Relaxed structures from a DFT study of HexSH adsorbed on amorphous Al2O3 with 7.2 OH per nm²

They can include metastable forms and reference structures, such as a clean host or a free molecule. Learned potentials proposed many of the starting structures, and made any amorphous part.

A slab (Al72C6H42O122S), relaxed in r2SCAN+rVV10 with the first 104 atoms held:
243
Lattice="14.9465 0 0 -0.4733 14.8365 0 0 0 36" pbc="T T F"
H 10.179 3.767 5
H 2.469 11.185 5
H 1.038 0.044 5.199
H 8.275 7.462 5.199
H 3.041 3.541 5.731
H 10.277 10.959 5.731
O 0.355 0.411 5.761
O 10.582 3.503 5.829
O 7.592 7.829 5.761
O 2.872 10.921 5.829
H 12.92 3.476 6.071
H 5.21 10.895 6.071
O 3.419 3.941 6.52
O 10.655 11.36 6.52
H 5.532 0.909 6.611
H 12.769 8.327 6.611
O 12.959 4.206 6.703
H 6.51 6.627 6.696
O 5.249 11.624 6.703
H 13.746 14.045 6.696
O 0.907 3.279 6.923
O 9.609 5.759 6.856
O 8.144 10.697 6.923
O 1.899 13.177 6.856
O 2.869 1.349 7.008
O 5.553 1.782 7.013
O 10.105 8.767 7.008
O 12.79 9.2 7.013
O 9.796 0.95 7.106
Al 0.861 1.464 7.097
Al 9.611 2.621 7.104
O 7.967 3.343 7.13
Al 11.228 4.802 7.081
O 2.086 8.368 7.106
Al 8.097 8.883 7.097
Al 1.901 10.039 7.104
O 0.257 10.761 7.13
Al 3.518 12.22 7.081
O 6.423 5.827 7.281
O 13.659 13.245 7.281
Al 8.091 5.105 7.485
Al 0.382 12.523 7.485
Al 4.02 2.601 7.626
O 11.853 6.381 7.639
Al 11.257 10.019 7.626
O 4.143 13.8 7.639
O 14.057 1.818 7.656
O 6.348 9.236 7.656
Al 2.06 4.405 7.78
Al 10.14 7.227 7.85
Al 9.296 11.824 7.78
Al 2.43 14.646 7.85
Al 14.329 3.701 7.858
Al 6.62 11.12 7.858
O 3.364 5.818 8.201
O 10.601 13.236 8.201
Al 6.812 2.434 8.336
O 10.482 3.667 8.326
Al 14.049 9.853 8.336
O 2.772 11.086 8.326
Al 10.332 0.011 8.432
O 1.192 0.202 8.424
Al 2.622 7.429 8.432
O 8.428 7.62 8.424
O 5.396 3.583 8.509
O 0.506 5.039 8.528
Al 5.085 5.312 8.5
O 12.633 11.001 8.509
O 7.743 12.458 8.528
Al 12.322 12.73 8.5
O 2.82 3.28 8.972
O 10.057 10.698 8.972
Al 12.64 7.015 9.114
Al 4.93 14.433 9.114
O 6.635 0.832 9.174
Al 13.199 1.683 9.16
O 8.344 5.219 9.245
O 13.872 8.251 9.174
Al 5.489 9.102 9.16
O 0.634 12.637 9.245
O 11.574 0.961 9.329
O 3.864 8.38 9.329
O 13.266 3.426 9.36
O 5.556 10.844 9.36
O 3.74 0.205 9.503
O 10.977 7.623 9.503
O 8.234 2.634 9.619
O 0.524 10.053 9.619
Al 7.493 6.851 9.739
O 1.411 7.275 9.674
Al -0.216 14.27 9.739
O 8.648 14.694 9.674
Al 9.451 3.925 9.782
Al 1.741 11.344 9.782
O 5.783 6.028 9.955
O 13.02 13.446 9.955
O 13.334 5.786 10.122
O 5.624 13.205 10.122
Al 0.323 5.853 10.183
Al 7.559 13.271 10.183
O 14.385 0.993 10.252
O 6.675 8.411 10.252
Al 7.978 1.094 10.604
Al 0.268 8.512 10.604
Al 2.658 3.54 10.642
Al 9.896 10.976 10.642
Al 12.509 4.329 10.699
Al 4.811 11.745 10.721
O 10.704 4.46 10.955
O 3.005 11.899 10.95
Al 2.931 0.394 11.084
Al 11.047 0.918 11.084
Al 10.176 7.832 11.088
Al 3.339 8.344 11.078
O 1.121 4.37 11.188
O 8.619 6.93 11.216
O 8.362 11.799 11.194
O 0.9 14.348 11.213
O 3.997 4.331 11.498
O 11.242 11.759 11.501
O 9.547 1.7 11.57
O 2.826 2.083 11.574
O 0.141 6.92 11.619
O 1.842 9.125 11.564
O 10.059 9.521 11.576
O 7.386 14.34 11.615
O 6.609 1.685 11.748
O 12.36 2.045 11.666
Al 5.178 5.746 11.686
O 4.656 9.469 11.653
Al 12.423 13.171 11.689
O 13.885 9.121 11.779
Al 13.953 1.243 11.897
Al 6.245 8.653 11.898
O 3.717 6.919 12.05
O 10.957 14.339 12.068
O 11.382 7.205 12.179
O 3.63 14.552 12.2
O 6.633 4.755 12.325
O 13.892 12.197 12.329
O 12.696 4.527 12.511
O 6.227 7.059 12.528
O 5.016 11.966 12.54
O 13.463 14.491 12.534
Al 7.812 6.279 12.711
Al 0.107 13.715 12.718
Al 5.408 0.754 12.764
Al 6.632 3.091 12.821
Al 10.829 4.85 12.811
Al 12.66 8.218 12.782
Al 13.896 10.539 12.839
Al 3.19 12.37 12.816
Al 0.674 3.854 12.866
Al 7.909 11.268 12.874
O 14.489 2.509 12.969
Al 3.666 3.431 13.043
O 6.797 9.912 12.957
Al 10.905 10.85 13.042
Al 9.474 2.045 13.313
O 9.1 5.149 13.339
Al 0.334 6.894 13.324
Al 1.785 9.504 13.303
Al 7.565 14.284 13.315
Al 4.832 10.232 13.429
O 1.431 12.628 13.37
O 5.042 2.428 13.492
Al 12.552 2.791 13.465
O 10.79 3.165 13.541
O 12.305 9.883 13.501
O 3.084 10.64 13.515
H 8.678 4.247 13.658
H 1.029 11.71 13.665
O 8.059 2.906 13.796
O 2.047 3.135 13.776
O 0.102 5.214 13.8
O 0.381 10.374 13.805
O 9.29 10.543 13.782
O 7.366 12.62 13.835
O 1.305 0.06 13.934
O 9.489 0.326 13.884
O 3.954 5.089 13.898
Al 3.489 6.987 13.918
O 13.618 7.224 13.921
O 8.553 7.445 13.938
O 1.778 7.772 13.871
O 11.198 12.501 13.91
Al 10.733 14.393 13.939
O 5.919 14.654 13.898
Al 13.16 5.442 14.085
O 4.574 8.518 14.139
O 12.308 1.097 14.181
O 11.383 5.75 14.332
Al 5.498 12.863 14.316
O 3.7 13.193 14.413
Al 1.5 1.66 14.638
Al 8.754 9.059 14.631
O 13.106 3.801 14.941
H 4.024 5.03 14.867
Al 9.874 6.53 14.861
O 5.389 11.108 14.941
H 11.248 12.436 14.88
Al 2.146 13.952 14.869
H 12.711 0.954 15.046
H 4.851 8.443 15.061
O 10.276 8.313 15.33
H 6.186 10.705 15.346
O 3.002 0.917 15.364
H 13.907 3.411 15.351
H 5.958 3.987 15.407
O 3.554 6.696 15.684
O 10.818 14.075 15.696
O 0.306 2.205 15.779
O 7.58 9.589 15.797
H 3.703 1.317 15.881
H 10.884 8.627 15.999
H 2.942 7.173 16.243
H 6.818 5.278 16.254
O 9.223 5.864 16.307
O 1.48 13.333 16.332
H 10.346 14.64 16.306
C 6.127 4.443 16.385
H 1.359 12.391 16.443
H 5.792 1.672 16.487
H 6.851 14.542 16.453
H 0.205 1.718 16.599
H 9.478 4.983 16.577
H 7.426 9.045 16.57
H 5.176 4.842 16.747
S 6.286 13.35 16.714
H 4.22 14.539 16.702
H 7.688 3.098 16.999
C 6.695 3.408 17.343
C 5.813 2.169 17.468
C 4.749 13.978 17.467
H 4.782 2.477 17.695
H 4.155 13.084 17.656
H 7.331 0.913 18.334
H 6.834 3.856 18.333
C 6.297 1.206 18.547
C 4.962 14.795 18.731
H 4.439 0.252 19.082
H 6.338 1.739 19.502
H 5.396 14.159 19.507

A slab (Al72C6H42O122S), relaxed in r2SCAN+rVV10 with the first 104 atoms held:
243
Lattice="14.9465 0 0 -0.4733 14.8365 0 0 0 36" pbc="T T F"
H 10.179 3.767 5
H 2.469 11.185 5
H 1.038 0.044 5.199
H 8.275 7.462 5.199
H 3.041 3.541 5.731
H 10.277 10.959 5.731
O 0.355 0.411 5.761
O 10.582 3.503 5.829
O 7.592 7.829 5.761
O 2.872 10.921 5.829
H 12.92 3.476 6.071
H 5.21 10.895 6.071
O 3.419 3.941 6.52
O 10.655 11.36 6.52
H 5.532 0.909 6.611
H 12.769 8.327 6.611
O 12.959 4.206 6.703
H 6.51 6.627 6.696
O 5.249 11.624 6.703
H 13.746 14.045 6.696
O 0.907 3.279 6.923
O 9.609 5.759 6.856
O 8.144 10.697 6.923
O 1.899 13.177 6.856
O 2.869 1.349 7.008
O 5.553 1.782 7.013
O 10.105 8.767 7.008
O 12.79 9.2 7.013
O 9.796 0.95 7.106
Al 0.861 1.464 7.097
Al 9.611 2.621 7.104
O 7.967 3.343 7.13
Al 11.228 4.802 7.081
O 2.086 8.368 7.106
Al 8.097 8.883 7.097
Al 1.901 10.039 7.104
O 0.257 10.761 7.13
Al 3.518 12.22 7.081
O 6.423 5.827 7.281
O 13.659 13.245 7.281
Al 8.091 5.105 7.485
Al 0.382 12.523 7.485
Al 4.02 2.601 7.626
O 11.853 6.381 7.639
Al 11.257 10.019 7.626
O 4.143 13.8 7.639
O 14.057 1.818 7.656
O 6.348 9.236 7.656
Al 2.06 4.405 7.78
Al 10.14 7.227 7.85
Al 9.296 11.824 7.78
Al 2.43 14.646 7.85
Al 14.329 3.701 7.858
Al 6.62 11.12 7.858
O 3.364 5.818 8.201
O 10.601 13.236 8.201
Al 6.812 2.434 8.336
O 10.482 3.667 8.326
Al 14.049 9.853 8.336
O 2.772 11.086 8.326
Al 10.332 0.011 8.432
O 1.192 0.202 8.424
Al 2.622 7.429 8.432
O 8.428 7.62 8.424
O 5.396 3.583 8.509
O 0.506 5.039 8.528
Al 5.085 5.312 8.5
O 12.633 11.001 8.509
O 7.743 12.458 8.528
Al 12.322 12.73 8.5
O 2.82 3.28 8.972
O 10.057 10.698 8.972
Al 12.64 7.015 9.114
Al 4.93 14.433 9.114
O 6.635 0.832 9.174
Al 13.199 1.683 9.16
O 8.344 5.219 9.245
O 13.872 8.251 9.174
Al 5.489 9.102 9.16
O 0.634 12.637 9.245
O 11.574 0.961 9.329
O 3.864 8.38 9.329
O 13.266 3.426 9.36
O 5.556 10.844 9.36
O 3.74 0.205 9.503
O 10.977 7.623 9.503
O 8.234 2.634 9.619
O 0.524 10.053 9.619
Al 7.493 6.851 9.739
O 1.411 7.275 9.674
Al -0.216 14.27 9.739
O 8.648 14.694 9.674
Al 9.451 3.925 9.782
Al 1.741 11.344 9.782
O 5.783 6.028 9.955
O 13.02 13.446 9.955
O 13.334 5.786 10.122
O 5.624 13.205 10.122
Al 0.323 5.853 10.183
Al 7.559 13.271 10.183
O 14.385 0.993 10.252
O 6.675 8.411 10.252
Al 7.978 1.094 10.604
Al 0.268 8.512 10.604
Al 2.642 3.527 10.643
Al 9.899 10.978 10.642
Al 12.519 4.326 10.698
Al 4.801 11.748 10.703
O 10.714 4.459 10.953
O 2.997 11.885 10.957
Al 2.933 0.403 11.084
Al 11.07 0.925 11.088
Al 10.177 7.836 11.086
Al 3.324 8.345 11.075
O 1.121 4.392 11.179
O 8.621 6.944 11.219
O 8.358 11.786 11.198
O 0.909 14.333 11.205
O 3.989 4.321 11.475
O 11.238 11.765 11.509
O 9.566 1.703 11.565
O 2.743 2.072 11.564
O 0.135 6.929 11.615
O 1.834 9.148 11.553
O 10.062 9.525 11.581
O 7.392 14.336 11.624
O 12.387 2.049 11.672
Al 5.165 5.741 11.739
O 4.643 9.452 11.677
Al 12.429 13.178 11.688
O 6.649 1.691 11.763
O 13.874 9.123 11.776
Al 13.987 1.252 11.902
Al 6.236 8.651 11.893
O 3.679 6.925 12.052
O 10.976 14.345 12.074
O 11.372 7.198 12.189
O 3.675 14.623 12.178
O 6.697 4.767 12.276
O 13.878 12.201 12.329
O 12.719 4.529 12.507
O 6.228 7.067 12.539
O 4.995 11.946 12.514
O 13.481 14.499 12.541
Al 7.817 6.281 12.705
Al 0.123 13.724 12.716
Al 5.43 0.795 12.78
Al 6.684 3.116 12.799
Al 10.859 4.861 12.8
Al 12.657 8.214 12.783
Al 13.876 10.543 12.833
Al 3.133 12.285 12.816
Al 0.71 3.872 12.859
Al 7.912 11.246 12.878
O 14.537 2.518 12.967
O 6.768 9.913 12.969
Al 10.895 10.848 13.048
Al 3.744 3.511 13.068
Al 9.506 2.053 13.306
O 9.137 5.174 13.34
Al 0.334 6.904 13.318
Al 1.759 9.504 13.294
Al 7.588 14.293 13.328
O 1.407 12.603 13.359
O 5.096 2.476 13.485
Al 12.578 2.797 13.465
O 10.818 3.176 13.539
O 12.293 9.878 13.504
Al 4.842 10.192 13.48
O 3.09 10.596 13.541
H 8.717 4.259 13.651
H 0.974 11.691 13.675
O 8.105 2.939 13.783
O 2.124 3.225 13.778
O 0.118 5.224 13.793
O 4.31 5.183 13.758
O 1.763 7.799 13.849
O 0.363 10.384 13.799
O 9.282 10.52 13.799
O 7.35 12.617 13.808
O 1.366 0.091 13.898
O 9.511 0.335 13.88
Al 3.473 6.982 13.92
O 13.622 7.228 13.92
O 11.164 12.497 13.924
Al 10.754 14.401 13.945
O 5.923 14.638 13.912
O 8.539 7.43 13.974
Al 13.188 5.439 14.086
Al 5.463 12.852 14.091
O 12.331 1.107 14.182
O 4.574 8.491 14.223
O 11.417 5.744 14.334
O 3.692 13.18 14.341
Al 1.588 1.699 14.602
H 4.868 5.174 14.564
Al 8.758 9.044 14.671
Al 9.896 6.504 14.833
Al 2.185 13.986 14.848
O 13.142 3.798 14.941
O 5.406 11.208 14.944
H 11.209 12.434 14.894
H 5.086 8.297 15.022
H 12.721 0.963 15.052
O 3.097 0.941 15.3
H 13.955 3.415 15.336
O 10.275 8.274 15.358
H 6.205 10.822 15.36
O 3.265 6.493 15.603
O 10.851 14.097 15.702
O 0.402 2.235 15.755
H 6.663 3.417 15.814
O 7.566 9.575 15.812
H 3.684 1.251 15.991
H 10.915 8.588 15.996
H 2.68 7.057 16.111
S 6.191 6.243 16.153
H 7.129 0.312 16.319
H 8.809 2.164 16.325
O 9.298 5.725 16.268
H 7.499 5.858 16.297
O 1.491 13.386 16.297
H 10.409 14.686 16.312
H 5.802 2.024 16.402
H 4.281 3.928 16.435
H 7.211 8.909 16.409
H 9.656 4.856 16.461
H 0.282 1.718 16.554
H 1.637 12.484 16.576
C 6.213 2.99 16.716
H 8.229 14.525 16.791
C 7.899 0.366 17.091
C 5.071 3.881 17.195
C 8.399 1.795 17.274
C 5.463 5.312 17.546
C 7.314 2.766 17.748
H 4.575 5.88 17.819
H 9.221 1.802 17.997
H 7.78 3.727 17.992
H 6.998 14.818 18.021
H 4.612 3.44 18.089
H 6.172 5.353 18.373
H 6.875 2.389 18.681

A slab (Al72C6H42O122S), relaxed in r2SCAN+rVV10 with the first 104 atoms held:
243
Lattice="14.9465 0 0 -0.4733 14.8365 0 0 0 36" pbc="T T F"
H 10.179 3.767 5
H 2.469 11.185 5
H 1.038 0.044 5.199
H 8.275 7.462 5.199
H 3.041 3.541 5.731
H 10.277 10.959 5.731
O 0.355 0.411 5.761
O 10.582 3.503 5.829
O 7.592 7.829 5.761
O 2.872 10.921 5.829
H 12.92 3.476 6.071
H 5.21 10.895 6.071
O 3.419 3.941 6.52
O 10.655 11.36 6.52
H 5.532 0.909 6.611
H 12.769 8.327 6.611
O 12.959 4.206 6.703
H 6.51 6.627 6.696
O 5.249 11.624 6.703
H 13.746 14.045 6.696
O 0.907 3.279 6.923
O 9.609 5.759 6.856
O 8.144 10.697 6.923
O 1.899 13.177 6.856
O 2.869 1.349 7.008
O 5.553 1.782 7.013
O 10.105 8.767 7.008
O 12.79 9.2 7.013
O 9.796 0.95 7.106
Al 0.861 1.464 7.097
Al 9.611 2.621 7.104
O 7.967 3.343 7.13
Al 11.228 4.802 7.081
O 2.086 8.368 7.106
Al 8.097 8.883 7.097
Al 1.901 10.039 7.104
O 0.257 10.761 7.13
Al 3.518 12.22 7.081
O 6.423 5.827 7.281
O 13.659 13.245 7.281
Al 8.091 5.105 7.485
Al 0.382 12.523 7.485
Al 4.02 2.601 7.626
O 11.853 6.381 7.639
Al 11.257 10.019 7.626
O 4.143 13.8 7.639
O 14.057 1.818 7.656
O 6.348 9.236 7.656
Al 2.06 4.405 7.78
Al 10.14 7.227 7.85
Al 9.296 11.824 7.78
Al 2.43 14.646 7.85
Al 14.329 3.701 7.858
Al 6.62 11.12 7.858
O 3.364 5.818 8.201
O 10.601 13.236 8.201
Al 6.812 2.434 8.336
O 10.482 3.667 8.326
Al 14.049 9.853 8.336
O 2.772 11.086 8.326
Al 10.332 0.011 8.432
O 1.192 0.202 8.424
Al 2.622 7.429 8.432
O 8.428 7.62 8.424
O 5.396 3.583 8.509
O 0.506 5.039 8.528
Al 5.085 5.312 8.5
O 12.633 11.001 8.509
O 7.743 12.458 8.528
Al 12.322 12.73 8.5
O 2.82 3.28 8.972
O 10.057 10.698 8.972
Al 12.64 7.015 9.114
Al 4.93 14.433 9.114
O 6.635 0.832 9.174
Al 13.199 1.683 9.16
O 8.344 5.219 9.245
O 13.872 8.251 9.174
Al 5.489 9.102 9.16
O 0.634 12.637 9.245
O 11.574 0.961 9.329
O 3.864 8.38 9.329
O 13.266 3.426 9.36
O 5.556 10.844 9.36
O 3.74 0.205 9.503
O 10.977 7.623 9.503
O 8.234 2.634 9.619
O 0.524 10.053 9.619
Al 7.493 6.851 9.739
O 1.411 7.275 9.674
Al -0.216 14.27 9.739
O 8.648 14.694 9.674
Al 9.451 3.925 9.782
Al 1.741 11.344 9.782
O 5.783 6.028 9.955
O 13.02 13.446 9.955
O 13.334 5.786 10.122
O 5.624 13.205 10.122
Al 0.323 5.853 10.183
Al 7.559 13.271 10.183
O 14.385 0.993 10.252
O 6.675 8.411 10.252
Al 7.978 1.094 10.604
Al 0.268 8.512 10.604
Al 2.658 3.54 10.643
Al 9.899 10.974 10.643
Al 12.509 4.33 10.699
Al 4.81 11.746 10.719
O 3.004 11.898 10.95
O 10.704 4.462 10.955
Al 2.929 0.393 11.084
Al 11.046 0.917 11.083
Al 10.175 7.831 11.088
Al 3.338 8.342 11.078
O 1.122 4.37 11.188
O 8.617 6.931 11.217
O 8.364 11.799 11.191
O 0.898 14.349 11.215
O 3.997 4.332 11.499
O 11.245 11.758 11.503
O 9.548 1.702 11.569
O 2.825 2.082 11.573
O 0.14 6.92 11.618
O 1.842 9.124 11.564
O 10.055 9.52 11.577
O 7.386 14.34 11.616
O 6.609 1.685 11.748
O 12.36 2.039 11.671
Al 5.178 5.746 11.685
O 4.656 9.465 11.654
Al 12.425 13.172 11.689
O 13.884 9.12 11.78
Al 13.956 1.243 11.897
Al 6.247 8.653 11.897
O 3.715 6.917 12.05
O 10.957 14.336 12.064
O 11.38 7.203 12.181
O 3.627 14.551 12.2
O 6.633 4.758 12.325
O 13.892 12.198 12.33
O 12.696 4.527 12.511
O 6.224 7.06 12.529
O 5.014 11.964 12.538
O 13.463 14.492 12.535
Al 7.809 6.281 12.713
Al 0.107 13.718 12.723
Al 5.405 0.756 12.763
Al 6.633 3.092 12.819
Al 10.829 4.852 12.811
Al 12.658 8.217 12.784
Al 13.896 10.539 12.839
Al 3.187 12.369 12.815
Al 0.674 3.852 12.867
Al 7.911 11.266 12.867
O 14.487 2.51 12.966
Al 3.668 3.434 13.045
O 6.798 9.913 12.954
Al 10.91 10.857 13.049
Al 9.475 2.046 13.313
O 9.101 5.156 13.345
Al 0.33 6.892 13.323
Al 1.784 9.502 13.304
Al 7.559 14.285 13.319
Al 4.828 10.228 13.423
O 1.43 12.629 13.373
O 5.043 2.43 13.491
Al 12.55 2.785 13.465
O 10.789 3.169 13.54
O 12.305 9.883 13.503
O 3.082 10.639 13.514
H 8.677 4.247 13.658
H 1.028 11.711 13.667
O 8.063 2.916 13.79
O 2.049 3.137 13.777
O 0.102 5.213 13.802
O 0.38 10.373 13.806
O 9.293 10.55 13.784
O 7.363 12.615 13.829
O 1.308 0.062 13.941
O 9.485 0.325 13.876
O 3.957 5.093 13.901
Al 3.486 6.985 13.916
O 13.616 7.221 13.921
O 8.545 7.452 13.942
O 1.775 7.769 13.871
O 11.204 12.507 13.914
Al 10.726 14.395 13.932
O 5.91 14.649 13.894
Al 13.159 5.437 14.086
O 4.566 8.518 14.14
O 12.295 1.092 14.185
O 11.383 5.747 14.335
Al 5.497 12.857 14.306
O 3.701 13.186 14.413
Al 1.514 1.662 14.645
Al 8.767 9.064 14.631
O 13.108 3.794 14.941
H 4.028 5.035 14.87
Al 9.87 6.525 14.857
O 5.393 11.1 14.938
H 11.234 12.458 14.887
Al 2.151 13.952 14.872
H 12.548 0.997 15.112
H 4.774 8.463 15.082
H 13.915 3.407 15.345
O 10.289 8.309 15.316
H 6.199 10.692 15.319
O 3.022 0.915 15.356
H 5.943 3.946 15.446
O 3.555 6.715 15.689
O 10.795 14.105 15.701
O 0.339 2.228 15.794
O 7.614 9.608 15.82
H 3.718 1.311 15.882
H 10.902 8.619 15.981
H 2.879 7.122 16.23
H 6.763 5.261 16.296
O 9.208 5.877 16.305
O 1.491 13.338 16.338
H 10.12 14.499 16.253
C 6.087 4.413 16.424
H 5.803 1.648 16.528
H 7.375 8.98 16.505
H 1.38 12.396 16.458
H 0.163 1.687 16.566
H 9.45 4.996 16.587
S 6.338 13.499 16.634
H 5.122 4.797 16.767
H 4.239 14.522 16.753
H 7.665 3.107 17.076
H 6.532 12.293 17.195
C 6.659 3.397 17.399
C 5.806 2.137 17.513
C 4.788 13.948 17.495
H 4.766 2.419 17.74
H 4.213 13.038 17.657
H 7.346 0.894 18.338
H 6.768 3.853 18.389
C 6.317 1.176 18.581
C 5.004 14.751 18.767
H 4.482 0.182 19.141
H 6.364 1.705 19.538
H 5.463 14.115 19.53

A slab (Al72C6H42O122S), relaxed in r2SCAN+rVV10 with the first 104 atoms held:
243
Lattice="14.9465 0 0 -0.4733 14.8365 0 0 0 36" pbc="T T F"
H 10.179 3.767 5
H 2.469 11.185 5
H 1.038 0.044 5.199
H 8.275 7.462 5.199
H 3.041 3.541 5.731
H 10.277 10.959 5.731
O 0.355 0.411 5.761
O 10.582 3.503 5.829
O 7.592 7.829 5.761
O 2.872 10.921 5.829
H 12.92 3.476 6.071
H 5.21 10.895 6.071
O 3.419 3.941 6.52
O 10.655 11.36 6.52
H 5.532 0.909 6.611
H 12.769 8.327 6.611
O 12.959 4.206 6.703
H 6.51 6.627 6.696
O 5.249 11.624 6.703
H 13.746 14.045 6.696
O 0.907 3.279 6.923
O 9.609 5.759 6.856
O 8.144 10.697 6.923
O 1.899 13.177 6.856
O 2.869 1.349 7.008
O 5.553 1.782 7.013
O 10.105 8.767 7.008
O 12.79 9.2 7.013
O 9.796 0.95 7.106
Al 0.861 1.464 7.097
Al 9.611 2.621 7.104
O 7.967 3.343 7.13
Al 11.228 4.802 7.081
O 2.086 8.368 7.106
Al 8.097 8.883 7.097
Al 1.901 10.039 7.104
O 0.257 10.761 7.13
Al 3.518 12.22 7.081
O 6.423 5.827 7.281
O 13.659 13.245 7.281
Al 8.091 5.105 7.485
Al 0.382 12.523 7.485
Al 4.02 2.601 7.626
O 11.853 6.381 7.639
Al 11.257 10.019 7.626
O 4.143 13.8 7.639
O 14.057 1.818 7.656
O 6.348 9.236 7.656
Al 2.06 4.405 7.78
Al 10.14 7.227 7.85
Al 9.296 11.824 7.78
Al 2.43 14.646 7.85
Al 14.329 3.701 7.858
Al 6.62 11.12 7.858
O 3.364 5.818 8.201
O 10.601 13.236 8.201
Al 6.812 2.434 8.336
O 10.482 3.667 8.326
Al 14.049 9.853 8.336
O 2.772 11.086 8.326
Al 10.332 0.011 8.432
O 1.192 0.202 8.424
Al 2.622 7.429 8.432
O 8.428 7.62 8.424
O 5.396 3.583 8.509
O 0.506 5.039 8.528
Al 5.085 5.312 8.5
O 12.633 11.001 8.509
O 7.743 12.458 8.528
Al 12.322 12.73 8.5
O 2.82 3.28 8.972
O 10.057 10.698 8.972
Al 12.64 7.015 9.114
Al 4.93 14.433 9.114
O 6.635 0.832 9.174
Al 13.199 1.683 9.16
O 8.344 5.219 9.245
O 13.872 8.251 9.174
Al 5.489 9.102 9.16
O 0.634 12.637 9.245
O 11.574 0.961 9.329
O 3.864 8.38 9.329
O 13.266 3.426 9.36
O 5.556 10.844 9.36
O 3.74 0.205 9.503
O 10.977 7.623 9.503
O 8.234 2.634 9.619
O 0.524 10.053 9.619
Al 7.493 6.851 9.739
O 1.411 7.275 9.674
Al -0.216 14.27 9.739
O 8.648 14.694 9.674
Al 9.451 3.925 9.782
Al 1.741 11.344 9.782
O 5.783 6.028 9.955
O 13.02 13.446 9.955
O 13.334 5.786 10.122
O 5.624 13.205 10.122
Al 0.323 5.853 10.183
Al 7.559 13.271 10.183
O 14.385 0.993 10.252
O 6.675 8.411 10.252
Al 7.978 1.094 10.604
Al 0.268 8.512 10.604
Al 2.657 3.546 10.642
Al 9.894 10.974 10.642
Al 12.511 4.327 10.7
Al 4.81 11.746 10.718
O 3.004 11.893 10.949
O 10.706 4.464 10.953
Al 2.931 0.4 11.085
Al 11.049 0.918 11.082
Al 10.177 7.831 11.087
Al 3.339 8.343 11.079
O 1.122 4.369 11.195
O 8.618 6.935 11.215
O 8.36 11.798 11.196
O 0.901 14.351 11.212
O 3.997 4.335 11.5
O 11.238 11.761 11.5
O 9.55 1.704 11.563
O 2.823 2.089 11.575
O 0.144 6.92 11.621
O 1.841 9.121 11.566
O 10.061 9.52 11.577
O 7.391 14.338 11.618
O 6.62 1.688 11.748
O 12.361 2.047 11.663
Al 5.179 5.749 11.685
O 4.656 9.47 11.653
Al 12.422 13.171 11.691
O 13.876 9.117 11.772
Al 13.953 1.243 11.897
Al 6.246 8.658 11.897
O 3.72 6.92 12.055
O 10.96 14.341 12.069
O 11.378 7.196 12.181
O 3.639 14.567 12.189
O 6.636 4.764 12.322
O 13.885 12.193 12.328
O 12.698 4.532 12.512
O 6.226 7.065 12.529
O 5.008 11.968 12.537
O 13.467 14.491 12.537
Al 7.811 6.288 12.71
Al 0.11 13.714 12.717
Al 5.412 0.763 12.757
Al 6.634 3.099 12.813
Al 10.836 4.863 12.807
Al 12.659 8.211 12.781
Al 13.891 10.534 12.835
Al 3.169 12.349 12.811
Al 0.68 3.843 12.876
Al 7.909 11.272 12.878
O 14.483 2.51 12.97
Al 3.666 3.427 13.043
O 6.792 9.92 12.957
Al 10.907 10.851 13.04
Al 9.478 2.054 13.303
O 9.107 5.164 13.335
Al 0.339 6.886 13.325
Al 1.782 9.493 13.307
Al 7.568 14.285 13.322
Al 4.833 10.233 13.43
O 1.417 12.609 13.351
O 5.05 2.435 13.479
Al 12.554 2.794 13.463
O 10.794 3.172 13.536
O 12.3 9.877 13.501
O 3.083 10.628 13.518
H 8.683 4.255 13.648
H 1.012 11.698 13.658
O 8.069 2.928 13.78
O 2.052 3.118 13.791
O 0.108 5.208 13.806
O 0.373 10.356 13.801
O 9.293 10.547 13.784
O 7.36 12.621 13.843
O 1.323 0.054 13.932
O 9.492 0.336 13.875
O 3.957 5.084 13.904
Al 3.499 6.984 13.923
O 13.622 7.22 13.919
O 8.545 7.457 13.94
O 1.786 7.762 13.876
O 11.204 12.504 13.91
Al 10.732 14.396 13.941
O 5.914 14.644 13.888
Al 13.161 5.441 14.09
O 4.579 8.524 14.146
O 12.31 1.1 14.185
O 11.383 5.751 14.341
Al 5.472 12.878 14.274
O 3.68 13.181 14.391
Al 8.766 9.063 14.638
Al 1.523 1.642 14.667
O 13.107 3.8 14.944
H 4.015 5.021 14.874
Al 9.858 6.515 14.858
O 5.403 11.131 14.938
H 11.277 12.432 14.877
Al 2.139 13.929 14.885
H 12.773 0.943 15.016
H 4.861 8.441 15.066
O 10.271 8.298 15.342
H 6.205 10.713 15.32
O 3.003 0.873 15.409
H 13.909 3.411 15.353
O 3.585 6.688 15.689
O 10.786 14.068 15.696
H 5.99 1.188 15.783
O 0.309 2.185 15.788
O 7.605 9.633 15.806
H 6.98 2.592 16.049
H 4.304 3.109 15.996
H 10.901 8.609 15.991
H 3.572 1.163 16.123
O 9.164 5.835 16.275
H 3.012 7.193 16.265
O 1.428 13.274 16.304
H 10.409 14.704 16.302
H 8.313 0.585 16.35
H 7.397 9.065 16.55
H 1.558 12.355 16.533
H 0.21 1.716 16.618
C 6.511 1.748 16.564
H 9.426 4.959 16.555
H 7.127 12.455 16.691
H 5.298 4.284 16.82
S 5.972 13.105 16.918
C 4.654 3.414 16.991
C 7.622 0.883 17.146
H 2.913 4.632 17.409
C 5.5 2.283 17.575
H 4.838 1.477 17.926
H 8.204 1.485 17.857
C 3.469 3.808 17.859
C 6.681 14.486 17.902
H 2.781 2.968 17.994
H 6.012 2.649 18.474
H 7.493 14.037 18.472
H 5.894 14.739 18.615
H 3.8 4.124 18.851
